Relaxed point defects in Y2CuSe (Cmcm)

Each is one defect in a periodic cell, named by the atoms that it adds and removes. Nearby atoms may have rearranged, and its site needn't be the most stable one. Unless it was free, the lattice is the bulk crystal's, which may come from another functional.

One Cu vacancy (Cu17Se18Y36, net moment 0.9 μB), relaxed in r2SCAN:
71
Lattice="11.9222 0 0 0 0 -12.2271 -5.9611 11.3723 0" pbc="T T T"
Y 0 1.485 -11.208
Y 3.953 1.526 -11.208
Y 7.969 1.526 -11.208
Se 0 4.345 -11.208
Se 3.973 4.411 -11.208
Se 7.949 4.411 -11.208
Y 0 7.151 -11.208
Y 3.97 7.324 -11.208
Y 7.952 7.324 -11.208
Cu -3.953 10.529 -11.208
Cu 3.953 10.529 -11.208
Cu 1.999 0.836 -9.178
Cu 9.924 0.836 -9.178
Y -1.988 4.08 -9.166
Y 1.988 4.08 -9.166
Y 5.961 4.079 -9.173
Se -1.986 6.983 -9.169
Se 1.986 6.983 -9.169
Se 5.961 6.979 -9.171
Y -1.984 9.891 -9.183
Y 1.984 9.891 -9.183
Y 5.961 9.876 -9.169
Cu 5.961 0.894 -9.139
Cu 0 10.523 -7.173
Y 0 1.491 -7.137
Y 3.964 1.488 -7.147
Y 7.958 1.488 -7.147
Se 0 4.398 -7.131
Se 3.976 4.393 -7.129
Se 7.946 4.393 -7.129
Y 0 7.316 -7.135
Y 3.971 7.299 -7.133
Y 7.952 7.299 -7.133
Cu -3.962 10.519 -7.139
Cu 3.962 10.519 -7.139
Cu 1.987 0.84 -5.095
Cu 5.961 0.834 -5.095
Cu 9.935 0.84 -5.095
Y -1.988 4.073 -5.095
Y 1.988 4.073 -5.095
Y 5.961 4.056 -5.095
Se -1.983 6.984 -5.095
Se 1.983 6.984 -5.095
Se 5.961 6.973 -5.095
Y -1.972 9.889 -5.095
Y 1.972 9.889 -5.095
Y 5.961 9.878 -5.095
Y 0 1.491 -3.052
Se 0 4.398 -3.058
Se 3.976 4.393 -3.06
Se 7.946 4.393 -3.06
Y 0 7.316 -3.055
Y 3.971 7.299 -3.057
Y 7.952 7.299 -3.057
Cu -3.962 10.519 -3.05
Cu 3.962 10.519 -3.05
Y 3.964 1.488 -3.043
Y 7.958 1.488 -3.043
Cu 0 10.523 -3.016
Cu 5.961 0.894 -1.05
Cu 1.999 0.836 -1.011
Cu 9.924 0.836 -1.011
Y -1.988 4.08 -1.023
Y 1.988 4.08 -1.023
Y 5.961 4.079 -1.016
Se -1.986 6.983 -1.02
Se 1.986 6.983 -1.02
Se 5.961 6.979 -1.018
Y -1.984 9.891 -1.007
Y 1.984 9.891 -1.007
Y 5.961 9.876 -1.02
